Relaxed point defects in Ba4Bi2O (I4mm)

Each is one defect in a periodic cell, named by the atoms that it adds and removes. Nearby atoms may have rearranged, and its site needn't be the most stable one. Unless it was free, the lattice is the bulk crystal's, which may come from another functional.

Se in place of one Bi atom (Ba32Bi15O8Se, charge -1), relaxed in HSE06:
56
Lattice="-10.5191 0 0 0 -10.5191 0 -5.2596 -5.2596 18.7663" pbc="T T T"
Ba -5.268 -10.522 0.029
Ba -0.005 -10.52 0.012
Ba -5.265 -5.261 0.033
Ba -0.01 -5.263 0.03
Bi -7.898 -7.886 0.534
Bi -2.647 -7.886 0.534
Bi -7.897 -2.636 0.532
Bi -2.648 -2.636 0.527
O -10.53 -10.525 2.657
O -5.27 -10.523 2.716
O -10.529 -5.265 2.712
O -5.271 -5.266 2.739
Ba -7.912 -10.528 3.124
Ba -2.626 -10.524 3.119
Ba -10.532 -7.907 3.125
Ba -5.268 -7.9 3.116
Ba -7.905 -5.262 3.115
Ba -2.633 -5.267 3.118
Ba -10.529 -2.621 3.115
Ba -5.272 -2.628 3.117
Bi -7.919 -7.929 5.702
Bi -2.614 -7.92 5.691
Bi -7.909 -2.626 5.687
Bi -2.617 -2.627 5.691
Ba -5.262 -10.525 6.519
Ba -10.524 -5.259 6.522
Ba -5.278 -5.286 6.492
Ba -10.535 -10.545 6.791
Ba -7.859 -7.865 9.334
Ba -2.644 -7.858 9.312
Ba -7.842 -2.665 9.305
Ba -2.696 -2.706 9.318
Bi -5.247 -10.499 9.923
Bi -5.255 -5.251 9.919
Bi -10.509 -5.243 9.925
Se -10.462 -10.439 10.13
O -13.113 -13.119 11.998
O -7.879 -13.12 12.006
O -13.112 -7.886 12.016
O -7.876 -7.882 12.041
Ba -5.259 -13.153 12.407
Ba -10.513 -13.142 12.357
Ba -13.132 -10.52 12.365
Ba -7.89 -10.519 12.38
Ba -10.512 -7.897 12.388
Ba -5.253 -7.891 12.41
Ba -13.143 -5.265 12.408
Ba -7.883 -5.258 12.409
Bi -10.499 -10.523 15.031
Bi -5.234 -10.521 15.03
Bi -10.502 -5.25 15.032
Bi -5.239 -5.256 15.053
Ba -7.89 -7.875 15.847
Ba -13.142 -13.128 15.856
Ba -7.894 -13.134 15.856
Ba -13.151 -7.878 15.854

Y in place of one Ba atom (Ba31Bi16O8Y, charge +1), relaxed in r2SCAN+rVV10:
56
Lattice="-10.5191 0 0 0 -10.5191 0 -5.2596 -5.2596 18.7663" pbc="T T T"
Bi -7.944 -2.63 0.544
Bi -2.58 -2.632 0.546
Bi -7.984 -7.89 0.588
Bi -2.536 -7.892 0.585
O -5.26 -10.506 2.694
O -5.259 -5.277 2.695
O -10.521 -10.109 2.814
O -10.518 -5.677 2.812
Y -10.521 -7.89 2.965
Ba -7.884 -10.51 3.089
Ba -2.633 -10.516 3.089
Ba -5.267 -7.891 3.082
Ba -7.887 -5.267 3.088
Ba -2.634 -5.264 3.09
Ba -10.525 -2.623 3.07
Ba -5.258 -2.631 3.076
Bi -7.995 -7.889 5.56
Bi -2.523 -7.892 5.561
Bi -7.914 -2.63 5.647
Bi -2.604 -2.633 5.642
Ba -10.517 -10.477 6.421
Ba -5.253 -10.545 6.431
Ba -10.52 -5.305 6.421
Ba -5.263 -5.239 6.43
Ba -7.896 -7.89 9.355
Ba -2.624 -7.889 9.355
Ba -13.131 -2.633 9.357
Ba -7.907 -2.631 9.356
Bi -10.521 -10.513 9.888
Bi -5.261 -10.513 9.873
Bi -10.52 -5.267 9.89
Bi -5.261 -5.268 9.87
O -13.15 -7.89 12.047
O -7.891 -7.891 12.048
O -13.149 -13.15 12.059
O -7.892 -13.15 12.059
Ba -5.261 -13.146 12.426
Ba -13.152 -10.521 12.439
Ba -7.89 -10.52 12.441
Ba -10.52 -7.884 12.448
Ba -5.26 -7.893 12.429
Ba -13.145 -5.26 12.439
Ba -7.897 -5.26 12.44
Ba -10.52 -13.153 12.453
Bi -10.519 -10.524 15.087
Bi -5.259 -10.528 15.063
Bi -10.518 -5.255 15.083
Bi -5.259 -5.252 15.066
Ba -13.148 -13.151 15.834
Ba -7.887 -13.149 15.832
Ba -13.153 -7.89 15.829
Ba -7.882 -7.892 15.828
Ba -5.262 -15.734 18.711
Ba -5.258 -10.566 18.712
Ba -10.523 -10.509 18.762
Ba -10.52 -5.272 18.762

Y in place of one Ba atom (Ba31Bi16O8Y, charge -1), relaxed in r2SCAN+rVV10:
56
Lattice="-10.5191 0 0 0 -10.5191 0 -5.2596 -5.2596 18.7663" pbc="T T T"
Ba -5.267 -5.283 0
Bi -7.98 -7.86 0.6
Bi -2.54 -7.868 0.602
Bi -7.942 -2.604 0.554
Bi -2.579 -2.592 0.55
O -5.258 -10.511 2.687
O -5.257 -5.261 2.695
O -10.517 -10.105 2.811
O -10.519 -5.662 2.798
Y -10.552 -7.882 2.981
Ba -10.528 -2.64 3.038
Ba -7.896 -10.501 3.089
Ba -2.638 -10.517 3.084
Ba -5.258 -7.895 3.076
Ba -7.898 -5.275 3.093
Ba -2.64 -5.271 3.083
Ba -5.273 -2.633 3.071
Bi -7.953 -7.89 5.584
Bi -2.481 -7.894 5.555
Bi -7.882 -2.639 5.655
Bi -2.576 -2.631 5.655
Ba -10.508 -10.457 6.395
Ba -5.253 -10.505 6.424
Ba -10.506 -5.27 6.416
Ba -5.261 -5.218 6.426
Ba -7.888 -7.888 9.338
Ba -2.625 -7.893 9.331
Ba -13.132 -2.628 9.342
Ba -7.9 -2.63 9.345
Bi -10.53 -10.513 9.881
Bi -5.275 -10.514 9.875
Bi -10.533 -5.26 9.889
Bi -5.273 -5.259 9.873
O -13.157 -7.896 12.033
O -7.894 -7.895 12.037
O -13.153 -13.154 12.051
O -7.896 -13.156 12.055
Ba -5.26 -13.148 12.439
Ba -13.153 -10.518 12.436
Ba -7.889 -10.521 12.438
Ba -10.521 -7.886 12.441
Ba -5.262 -7.89 12.437
Ba -13.142 -5.262 12.427
Ba -7.899 -5.261 12.436
Ba -10.522 -13.152 12.456
Bi -10.52 -10.54 15.075
Bi -5.257 -10.543 15.055
Bi -10.517 -5.278 15.068
Bi -5.256 -5.279 15.059
Ba -13.165 -13.175 15.871
Ba -7.897 -13.169 15.876
Ba -13.164 -7.901 15.861
Ba -7.895 -7.906 15.859
Ba -5.26 -15.734 18.725
Ba -5.26 -10.595 18.719
Ba -10.52 -5.292 18.76

Y in place of one Ba atom (Ba31Bi16O8Y, atomic moments summing to 0.4 μB), relaxed in r2SCAN+rVV10:
56
Lattice="-10.5191 0 0 0 -10.5191 0 -5.2596 -5.2596 18.7663" pbc="T T T"
Ba -5.27 -5.262 0.019
Ba -5.259 -0.011 0.016
Bi -7.936 -2.631 0.533
Bi -2.585 -2.617 0.532
Bi -7.983 -7.881 0.577
Bi -2.537 -7.888 0.578
O -5.26 -10.515 2.692
O -5.261 -5.268 2.696
O -10.523 -10.11 2.816
O -10.517 -5.673 2.812
Y -10.526 -7.889 2.989
Ba -7.892 -10.505 3.095
Ba -2.638 -10.503 3.092
Ba -5.264 -7.892 3.086
Ba -7.888 -5.28 3.096
Ba -2.631 -5.273 3.086
Ba -10.527 -2.628 3.057
Ba -5.266 -2.632 3.073
Bi -7.985 -7.888 5.586
Bi -2.519 -7.894 5.582
Bi -7.903 -2.634 5.656
Bi -2.607 -2.627 5.656
Ba -10.513 -10.476 6.392
Ba -5.252 -10.532 6.414
Ba -10.516 -5.296 6.399
Ba -5.261 -5.24 6.416
Ba -7.898 -7.888 9.343
Ba -2.621 -7.889 9.341
Ba -13.131 -2.631 9.346
Ba -7.907 -2.629 9.347
Bi -10.521 -10.516 9.88
Bi -5.263 -10.516 9.869
Bi -10.521 -5.264 9.881
Bi -5.262 -5.264 9.87
O -13.15 -7.892 12.04
O -7.89 -7.891 12.04
O -13.148 -13.151 12.053
O -7.891 -13.151 12.055
Ba -5.26 -13.154 12.426
Ba -13.145 -10.52 12.439
Ba -7.896 -10.52 12.439
Ba -10.52 -7.891 12.444
Ba -5.26 -7.883 12.43
Ba -13.152 -5.261 12.436
Ba -7.89 -5.26 12.438
Ba -10.52 -13.148 12.452
Bi -10.519 -10.525 15.071
Bi -5.26 -10.529 15.062
Bi -10.517 -5.26 15.075
Bi -5.257 -5.258 15.059
Ba -13.152 -13.155 15.845
Ba -7.886 -13.157 15.844
Ba -13.155 -7.893 15.843
Ba -7.88 -7.894 15.843
Ba -5.264 -15.737 18.743
Ba -5.264 -10.572 18.743

Y in place of one Ba atom (Ba31Bi16O8Y, charge +1), relaxed in HSE06:
56
Lattice="-10.5191 0 0 0 -10.5191 0 -5.2596 -5.2596 18.7663" pbc="T T T"
Bi -7.991 -7.892 0.586
Bi -2.525 -7.89 0.586
Bi -7.954 -2.63 0.554
Bi -2.564 -2.631 0.554
O -5.26 -10.504 2.687
O -5.26 -5.276 2.687
O -10.52 -10.109 2.81
O -10.518 -5.687 2.809
Y -10.517 -7.895 2.962
Ba -7.883 -10.496 3.081
Ba -2.635 -10.503 3.082
Ba -5.264 -7.889 3.067
Ba -7.888 -5.283 3.079
Ba -2.635 -5.275 3.079
Ba -10.525 -2.627 3.074
Ba -5.258 -2.63 3.064
Bi -8.004 -7.888 5.564
Bi -2.515 -7.893 5.562
Bi -7.915 -2.628 5.64
Bi -2.605 -2.631 5.639
Ba -10.517 -10.469 6.428
Ba -10.52 -5.315 6.428
Ba -5.253 -10.557 6.451
Ba -5.263 -5.228 6.451
Ba -13.137 -7.889 9.363
Ba -7.904 -7.89 9.363
Ba -13.129 -2.631 9.36
Ba -7.912 -2.629 9.36
Bi -10.519 -10.515 9.886
Bi -5.26 -10.515 9.873
Bi -10.519 -5.265 9.889
Bi -5.261 -5.265 9.87
O -13.151 -7.889 12.047
O -7.891 -7.89 12.048
O -13.149 -13.149 12.054
O -7.892 -13.149 12.055
Ba -10.521 -13.154 12.442
Ba -5.261 -13.144 12.421
Ba -13.154 -10.52 12.433
Ba -7.888 -10.52 12.434
Ba -10.521 -7.883 12.44
Ba -5.261 -7.894 12.427
Ba -13.144 -5.259 12.434
Ba -7.898 -5.259 12.433
Bi -10.52 -10.525 15.088
Bi -5.26 -10.528 15.064
Bi -10.519 -5.254 15.087
Bi -5.26 -5.251 15.066
Ba -13.15 -13.152 15.848
Ba -7.886 -13.151 15.848
Ba -13.154 -7.891 15.847
Ba -7.883 -7.893 15.847
Ba -5.262 -15.722 18.701
Ba -5.26 -10.578 18.705
Ba -10.522 -10.5 18.764
Ba -10.52 -5.278 18.764

Y in place of one Ba atom (Ba31Bi16O8Y, atomic moments summing to 0.4 μB), relaxed in HSE06:
56
Lattice="-10.5191 0 0 0 -10.5191 0 -5.2596 -5.2596 18.7663" pbc="T T T"
Ba -5.269 -5.254 0.022
Ba -5.26 -0.014 0.02
Bi -7.941 -2.634 0.544
Bi -2.581 -2.62 0.543
Bi -7.988 -7.883 0.569
Bi -2.533 -7.892 0.568
O -5.26 -10.513 2.687
O -5.259 -5.265 2.689
O -10.523 -10.11 2.815
O -10.513 -5.677 2.809
Y -10.525 -7.891 2.983
Ba -7.892 -10.488 3.086
Ba -2.64 -10.487 3.089
Ba -5.262 -7.89 3.078
Ba -7.885 -5.297 3.091
Ba -2.63 -5.291 3.081
Ba -10.522 -2.632 3.058
Ba -5.263 -2.631 3.069
Bi -7.992 -7.885 5.593
Bi -2.515 -7.892 5.587
Bi -7.904 -2.633 5.653
Bi -2.61 -2.625 5.652
Ba -10.513 -10.467 6.402
Ba -5.251 -10.541 6.429
Ba -10.517 -5.307 6.408
Ba -5.262 -5.235 6.43
Ba -7.901 -7.888 9.348
Ba -2.619 -7.889 9.346
Ba -13.131 -2.629 9.347
Ba -7.909 -2.628 9.347
Bi -10.52 -10.515 9.885
Bi -5.261 -10.514 9.87
Bi -10.521 -5.263 9.883
Bi -5.26 -5.265 9.873
O -13.149 -13.149 12.048
O -7.891 -13.15 12.049
O -13.15 -7.89 12.038
O -7.89 -7.89 12.038
Ba -5.26 -13.157 12.422
Ba -10.52 -13.143 12.443
Ba -13.141 -10.519 12.432
Ba -7.9 -10.52 12.433
Ba -10.52 -7.895 12.438
Ba -5.26 -7.88 12.424
Ba -13.155 -5.26 12.431
Ba -7.886 -5.26 12.432
Bi -10.521 -10.526 15.068
Bi -5.261 -10.531 15.055
Bi -10.519 -5.26 15.071
Bi -5.258 -5.256 15.054
Ba -13.153 -13.156 15.857
Ba -7.887 -13.159 15.857
Ba -13.156 -7.895 15.857
Ba -7.881 -7.896 15.856
Ba -5.262 -15.718 18.745
Ba -5.263 -10.586 18.745

Y in place of one Ba atom (Ba31Bi16O8Y, charge -1), relaxed in HSE06:
56
Lattice="-10.5191 0 0 0 -10.5191 0 -5.2596 -5.2596 18.7663" pbc="T T T"
Bi -8.005 -7.885 0.633
Bi -2.523 -7.883 0.631
Bi -7.964 -2.631 0.585
Bi -2.565 -2.617 0.584
O -5.258 -10.5 2.709
O -5.246 -5.274 2.704
O -10.511 -10.088 2.89
Y -10.525 -7.885 2.877
O -10.51 -5.671 2.894
Ba -5.245 -7.9 3.039
Ba -10.515 -2.66 3.037
Ba -5.259 -2.633 3.011
Ba -7.893 -10.511 3.067
Ba -2.623 -10.512 3.061
Ba -7.883 -5.274 3.062
Ba -2.642 -5.28 3.073
Bi -7.933 -7.9 5.591
Bi -2.551 -7.909 5.573
Bi -7.89 -2.643 5.643
Bi -2.6 -2.647 5.643
Ba -5.258 -10.535 6.428
Ba -10.524 -10.442 6.368
Ba -10.521 -5.336 6.372
Ba -5.275 -5.224 6.433
Ba -7.892 -7.887 9.366
Ba -2.633 -7.885 9.364
Ba -13.136 -2.628 9.365
Ba -7.909 -2.626 9.368
Bi -10.53 -10.509 9.868
Bi -5.27 -10.509 9.865
Bi -10.528 -5.256 9.87
Bi -5.273 -5.255 9.873
O -13.153 -13.148 12.05
O -13.154 -7.887 12.042
O -7.896 -7.887 12.048
O -7.9 -13.147 12.05
Ba -5.265 -13.147 12.431
Ba -13.153 -10.52 12.449
Ba -5.266 -7.89 12.444
Ba -10.526 -13.146 12.452
Ba -7.899 -10.52 12.453
Ba -10.525 -7.888 12.46
Ba -13.155 -5.257 12.453
Ba -7.896 -5.255 12.452
Bi -5.256 -10.531 15.034
Bi -5.251 -5.262 15.034
Bi -10.513 -10.528 15.052
Bi -10.515 -5.265 15.051
Ba -13.127 -13.153 15.923
Ba -7.911 -13.153 15.925
Ba -13.147 -7.895 15.904
Ba -7.891 -7.889 15.902
Ba -5.26 -10.557 18.647
Ba -5.258 -5.23 18.649
Ba -10.512 -10.516 18.714
Ba -10.52 -5.273 18.717

Lu in place of one Ba atom (Ba31Bi16LuO8, charge +1), relaxed in r2SCAN+rVV10:
56
Lattice="-10.5191 0 0 0 -10.5191 0 -5.2596 -5.2596 18.7663" pbc="T T T"
Ba -5.265 -5.245 0.005
Ba -5.259 -0.017 0.004
Bi -7.948 -2.63 0.548
Bi -8.003 -7.891 0.598
Bi -2.519 -7.89 0.595
Bi -2.576 -2.633 0.55
O -5.259 -10.504 2.699
O -5.26 -5.279 2.699
O -10.52 -10.078 2.82
O -10.518 -5.713 2.818
Lu -10.521 -7.892 2.948
Ba -7.892 -10.499 3.091
Ba -2.624 -10.506 3.092
Ba -5.265 -7.891 3.085
Ba -7.897 -5.274 3.092
Ba -2.625 -5.274 3.092
Ba -10.524 -2.623 3.074
Ba -5.259 -2.631 3.078
Bi -8.005 -7.89 5.556
Bi -2.514 -7.892 5.555
Bi -7.917 -2.63 5.642
Bi -2.602 -2.633 5.639
Ba -5.252 -10.55 6.425
Ba -10.517 -10.466 6.41
Ba -10.52 -5.316 6.411
Ba -5.264 -5.234 6.425
Ba -7.896 -7.891 9.352
Ba -2.624 -7.889 9.352
Ba -13.128 -2.632 9.354
Ba -7.91 -2.631 9.352
Bi -10.52 -10.512 9.886
Bi -5.26 -10.513 9.869
Bi -10.519 -5.268 9.887
Bi -5.261 -5.267 9.866
O -13.15 -7.89 12.045
O -7.89 -7.89 12.045
O -13.148 -13.15 12.057
O -7.893 -13.15 12.056
Ba -5.26 -13.145 12.421
Ba -13.153 -10.521 12.437
Ba -7.888 -10.521 12.439
Ba -10.52 -7.884 12.448
Ba -5.26 -7.893 12.429
Ba -13.144 -5.26 12.437
Ba -7.898 -5.26 12.438
Ba -10.52 -13.154 12.45
Bi -10.52 -10.525 15.09
Bi -5.258 -10.529 15.064
Bi -10.518 -5.255 15.087
Bi -5.259 -5.251 15.067
Ba -13.149 -13.152 15.839
Ba -7.886 -13.149 15.836
Ba -13.155 -7.889 15.832
Ba -7.881 -7.892 15.831
Ba -5.262 -15.727 18.714
Ba -5.26 -10.572 18.716

Lu in place of one Ba atom (Ba31Bi16LuO8, charge -1, atomic moments summing to 0.7 μB), loosely relaxed in r2SCAN+rVV10:
56
Lattice="-10.5191 0 0 0 -10.5191 0 -5.2596 -5.2596 18.7663" pbc="T T T"
Ba -5.247 -5.249 0.02
Ba -5.238 -0.012 0.021
Bi -2.58 -2.624 0.548
Bi -8 -7.89 0.614
Bi -2.514 -7.894 0.611
Bi -7.929 -2.643 0.556
O -5.24 -10.519 2.709
O -5.249 -5.267 2.706
O -10.514 -10.068 2.834
O -10.499 -5.717 2.839
Lu -10.518 -7.889 2.957
Ba -10.507 -2.621 3.047
Ba -7.886 -10.499 3.085
Ba -2.611 -10.518 3.099
Ba -5.242 -7.891 3.094
Ba -7.884 -5.264 3.088
Ba -2.606 -5.276 3.092
Ba -5.249 -2.634 3.068
Bi -7.964 -7.896 5.592
Bi -2.486 -7.903 5.575
Bi -7.875 -2.639 5.671
Bi -2.594 -2.631 5.678
Ba -10.507 -10.479 6.372
Ba -5.244 -10.539 6.404
Ba -10.509 -5.305 6.378
Ba -5.248 -5.235 6.403
Ba -13.132 -7.886 9.327
Ba -7.879 -7.885 9.34
Ba -13.113 -2.632 9.341
Ba -7.898 -2.629 9.349
Bi -10.511 -10.504 9.884
Bi -5.251 -10.505 9.88
Bi -10.511 -5.253 9.886
Bi -5.252 -5.255 9.882
O -13.14 -7.889 12.036
O -7.879 -7.888 12.042
O -13.136 -13.149 12.056
O -7.88 -13.147 12.061
Ba -5.247 -13.136 12.438
Ba -5.248 -7.887 12.45
Ba -7.886 -5.256 12.447
Ba -10.509 -13.151 12.468
Ba -13.139 -10.518 12.454
Ba -7.868 -10.518 12.455
Ba -10.51 -7.873 12.457
Ba -13.121 -5.259 12.453
Bi -5.242 -10.533 15.037
Bi -5.237 -5.261 15.045
Bi -10.499 -10.532 15.06
Bi -10.497 -5.261 15.054
Ba -13.136 -13.148 15.89
Ba -7.87 -13.148 15.889
Ba -13.132 -7.889 15.867
Ba -7.87 -7.891 15.87
Ba -15.757 -15.732 18.741
Ba -15.76 -10.556 18.752

Lu in place of one Ba atom (Ba31Bi16LuO8, atomic moments summing to 0.4 μB), relaxed in r2SCAN+rVV10:
56
Lattice="-10.5191 0 0 0 -10.5191 0 -5.2596 -5.2596 18.7663" pbc="T T T"
Ba -5.272 -5.264 0.023
Ba -5.262 -0.024 0.018
Bi -7.939 -2.624 0.544
Bi -2.58 -2.612 0.546
Bi -7.998 -7.879 0.603
Bi -2.52 -7.883 0.6
O -5.254 -10.514 2.695
O -5.266 -5.268 2.699
O -10.526 -10.068 2.824
O -10.513 -5.71 2.817
Lu -10.528 -7.886 2.955
Ba -7.899 -10.495 3.098
Ba -2.627 -10.513 3.091
Ba -5.27 -7.893 3.086
Ba -7.899 -5.28 3.101
Ba -2.626 -5.278 3.084
Ba -10.538 -2.629 3.06
Ba -5.262 -2.632 3.073
Bi -7.993 -7.887 5.57
Bi -2.496 -7.893 5.558
Bi -7.897 -2.633 5.656
Bi -2.601 -2.631 5.651
Ba -10.511 -10.464 6.38
Ba -5.253 -10.536 6.414
Ba -10.511 -5.297 6.387
Ba -5.259 -5.227 6.416
Ba -7.896 -7.888 9.34
Ba -2.62 -7.89 9.337
Ba -13.126 -2.63 9.346
Ba -7.909 -2.629 9.345
Bi -10.521 -10.514 9.873
Bi -5.263 -10.516 9.864
Bi -10.523 -5.265 9.876
Bi -5.262 -5.264 9.865
O -13.151 -7.891 12.037
O -7.89 -7.891 12.037
O -7.892 -13.151 12.053
O -13.149 -13.15 12.053
Ba -5.26 -13.154 12.425
Ba -10.519 -13.146 12.449
Ba -13.145 -10.52 12.436
Ba -7.896 -10.521 12.437
Ba -10.52 -7.891 12.441
Ba -5.26 -7.885 12.432
Ba -13.15 -5.26 12.433
Ba -7.891 -5.26 12.436
Bi -10.52 -10.528 15.078
Bi -5.26 -10.532 15.066
Bi -10.518 -5.26 15.079
Bi -5.257 -5.257 15.062
Ba -13.157 -7.894 15.847
Ba -7.882 -7.895 15.847
Ba -13.157 -13.158 15.859
Ba -7.886 -13.16 15.861
Ba -5.271 -15.74 18.744
Ba -5.265 -10.58 18.74

Lu in place of one Ba atom (Ba31Bi16LuO8, charge +1), relaxed in HSE06:
56
Lattice="-10.5191 0 0 0 -10.5191 0 -5.2596 -5.2596 18.7663" pbc="T T T"
Ba -5.265 -5.238 0.004
Ba -5.259 -0.022 0.004
Bi -7.997 -7.893 0.59
Bi -2.52 -7.891 0.589
Bi -7.958 -2.63 0.558
Bi -2.56 -2.631 0.558
O -5.26 -10.501 2.69
O -5.26 -5.278 2.689
O -10.52 -10.082 2.815
O -10.518 -5.714 2.814
Lu -10.518 -7.895 2.944
Ba -7.89 -10.488 3.084
Ba -2.627 -10.492 3.085
Ba -5.264 -7.889 3.073
Ba -7.896 -5.293 3.083
Ba -2.627 -5.288 3.083
Ba -10.523 -2.624 3.079
Ba -5.259 -2.63 3.067
Bi -8.006 -7.888 5.561
Bi -2.513 -7.892 5.56
Bi -7.919 -2.628 5.639
Bi -2.602 -2.632 5.638
Ba -5.252 -10.561 6.448
Ba -10.517 -10.458 6.423
Ba -10.52 -5.327 6.422
Ba -5.264 -5.224 6.447
Ba -13.137 -7.889 9.363
Ba -7.904 -7.89 9.363
Ba -13.127 -2.631 9.356
Ba -7.914 -2.629 9.357
Bi -10.519 -10.514 9.884
Bi -5.259 -10.515 9.871
Bi -10.519 -5.266 9.887
Bi -5.261 -5.265 9.868
O -13.15 -7.889 12.046
O -7.891 -7.889 12.046
O -13.149 -13.149 12.052
O -7.892 -13.149 12.053
Ba -10.52 -13.154 12.442
Ba -5.261 -13.143 12.417
Ba -13.154 -10.52 12.432
Ba -7.888 -10.52 12.432
Ba -10.52 -7.883 12.44
Ba -5.261 -7.895 12.424
Ba -13.143 -5.259 12.432
Ba -7.899 -5.259 12.431
Bi -10.52 -10.526 15.089
Bi -5.261 -10.529 15.063
Bi -10.518 -5.254 15.088
Bi -5.26 -5.25 15.065
Ba -13.15 -13.152 15.848
Ba -7.886 -13.15 15.848
Ba -13.155 -7.891 15.849
Ba -7.882 -7.893 15.85
Ba -5.263 -15.716 18.703
Ba -5.259 -10.585 18.705

Lu in place of one Ba atom (Ba31Bi16LuO8, atomic moments summing to 0.3 μB), relaxed in HSE06:
56
Lattice="-10.5191 0 0 0 -10.5191 0 -5.2596 -5.2596 18.7663" pbc="T T T"
Bi -8.037 -7.891 0.633
Bi -2.483 -7.892 0.63
Bi -7.953 -2.631 0.563
Bi -2.566 -2.634 0.561
O -5.261 -10.495 2.695
O -5.253 -5.288 2.691
O -10.519 -10.091 2.864
Lu -10.523 -7.895 2.885
O -10.513 -5.701 2.873
Ba -5.263 -2.634 3.009
Ba -7.893 -10.496 3.084
Ba -2.629 -10.495 3.078
Ba -5.252 -7.893 3.054
Ba -7.891 -5.29 3.078
Ba -2.628 -5.292 3.085
Ba -10.512 -2.631 3.075
Bi -7.968 -7.891 5.578
Bi -2.543 -7.898 5.574
Bi -7.909 -2.635 5.632
Bi -2.612 -2.635 5.631
Ba -5.252 -10.554 6.429
Ba -10.518 -10.444 6.389
Ba -10.519 -5.348 6.382
Ba -5.268 -5.229 6.431
Ba -7.9 -7.885 9.365
Ba -2.626 -7.887 9.361
Ba -13.134 -2.629 9.358
Ba -7.911 -2.628 9.359
Bi -10.523 -10.51 9.87
Bi -5.261 -10.516 9.87
Bi -10.52 -5.263 9.868
Bi -5.264 -5.258 9.87
O -13.149 -13.146 12.042
O -7.893 -13.145 12.042
O -13.153 -7.886 12.034
O -7.888 -7.885 12.04
Ba -10.521 -13.145 12.427
Ba -13.146 -10.52 12.45
Ba -7.899 -10.518 12.443
Ba -10.522 -7.888 12.438
Ba -5.261 -7.885 12.437
Ba -13.153 -5.255 12.445
Ba -7.892 -5.254 12.45
Ba -5.262 -13.15 12.464
Bi -10.516 -10.496 15.054
Bi -5.263 -10.528 15.062
Bi -10.519 -5.281 15.055
Bi -5.255 -5.248 15.059
Ba -13.047 -13.158 15.909
Ba -7.989 -13.139 15.912
Ba -13.174 -7.881 15.86
Ba -7.863 -7.9 15.856
Ba -10.528 -15.731 18.748
Ba -5.254 -15.729 18.693
Ba -10.512 -10.57 18.746
Ba -5.267 -10.576 18.696

Lu in place of one Ba atom (Ba31Bi16LuO8, charge -1, atomic moments summing to 0.6 μB), relaxed in HSE06:
56
Lattice="-10.5191 0 0 0 -10.5191 0 -5.2596 -5.2596 18.7663" pbc="T T T"
Ba -5.254 -10.496 0.005
Ba -5.234 -5.282 0.004
Bi -8.009 -7.876 0.628
Bi -2.489 -7.897 0.63
Bi -7.933 -2.642 0.56
Bi -2.566 -2.617 0.561
O -5.237 -10.514 2.693
O -5.248 -5.267 2.689
O -10.516 -10.08 2.845
O -10.487 -5.713 2.849
Lu -10.505 -7.894 2.932
Ba -10.503 -2.624 3.047
Ba -5.244 -2.631 3.029
Ba -7.882 -10.479 3.08
Ba -2.618 -10.496 3.079
Ba -5.246 -7.888 3.06
Ba -7.873 -5.292 3.084
Ba -2.604 -5.3 3.079
Bi -7.962 -7.889 5.587
Bi -2.513 -7.897 5.583
Bi -7.882 -2.636 5.66
Bi -2.6 -2.629 5.66
Ba -10.504 -10.461 6.373
Ba -5.247 -10.546 6.424
Ba -10.506 -5.325 6.373
Ba -5.248 -5.236 6.424
Ba -13.13 -7.895 9.354
Ba -7.883 -7.888 9.358
Ba -13.121 -2.627 9.358
Ba -7.894 -2.629 9.357
Bi -10.509 -10.509 9.875
Bi -5.25 -10.512 9.873
Bi -10.511 -5.258 9.872
Bi -5.25 -5.257 9.873
O -13.136 -7.886 12.044
O -7.875 -7.884 12.045
O -13.134 -13.145 12.054
O -7.876 -13.145 12.052
Ba -10.505 -13.143 12.448
Ba -13.133 -10.516 12.447
Ba -7.88 -10.517 12.443
Ba -10.506 -7.887 12.446
Ba -5.246 -7.884 12.44
Ba -13.135 -5.255 12.442
Ba -5.245 -13.146 12.455
Ba -7.878 -5.253 12.451
Bi -10.503 -10.513 15.062
Bi -5.244 -10.53 15.061
Bi -10.5 -5.273 15.059
Bi -5.24 -5.256 15.062
Ba -13.081 -13.16 15.924
Ba -7.932 -13.137 15.929
Ba -13.156 -7.875 15.89
Ba -7.854 -7.904 15.886
Ba -15.751 -15.726 18.732
Ba -5.257 -10.573 18.738

La in place of one Ba atom (Ba31Bi16LaO8, charge +1), loosely relaxed in r2SCAN+rVV10:
56
Lattice="-10.5191 0 0 0 -10.5191 0 -5.2596 -5.2596 18.7663" pbc="T T T"
Bi -7.927 -2.633 0.541
Bi -2.595 -2.629 0.535
Bi -7.937 -7.888 0.562
Bi -2.585 -7.894 0.563
O -5.263 -10.51 2.685
O -5.261 -5.272 2.684
O -10.523 -10.215 2.797
O -10.519 -5.572 2.793
La -10.518 -7.89 2.999
Ba -10.51 -2.627 3.047
Ba -7.863 -10.538 3.075
Ba -2.66 -10.538 3.075
Ba -5.264 -7.891 3.069
Ba -7.864 -5.24 3.073
Ba -2.661 -5.242 3.078
Ba -5.271 -2.63 3.065
Bi -7.955 -7.891 5.591
Bi -2.564 -7.892 5.59
Bi -7.906 -2.631 5.655
Bi -2.613 -2.631 5.658
Ba -10.513 -10.507 6.449
Ba -10.515 -5.275 6.449
Ba -5.263 -5.25 6.449
Ba -5.259 -10.533 6.45
Ba -7.891 -7.892 9.364
Ba -2.627 -7.89 9.366
Ba -13.137 -2.631 9.363
Ba -7.901 -2.628 9.361
Bi -10.521 -10.51 9.898
Bi -5.259 -10.507 9.891
Bi -10.522 -5.27 9.897
Bi -5.259 -5.272 9.895
O -13.149 -13.149 12.066
O -7.891 -13.15 12.065
O -13.149 -7.89 12.061
O -7.89 -7.89 12.061
Ba -5.26 -13.152 12.442
Ba -13.141 -10.52 12.443
Ba -7.9 -10.521 12.445
Ba -10.52 -7.894 12.449
Ba -5.26 -7.885 12.429
Ba -13.151 -5.26 12.441
Ba -7.892 -5.26 12.446
Ba -10.52 -13.143 12.459
Bi -5.26 -10.528 15.046
Bi -5.261 -5.252 15.041
Bi -10.517 -10.525 15.061
Bi -10.516 -5.254 15.064
Ba -13.14 -13.149 15.828
Ba -7.896 -13.149 15.823
Ba -13.142 -7.891 15.823
Ba -7.894 -7.892 15.82
Ba -5.258 -15.761 18.712
Ba -10.524 -10.518 18.74
Ba -5.251 -10.542 18.71
Ba -10.524 -5.265 18.741
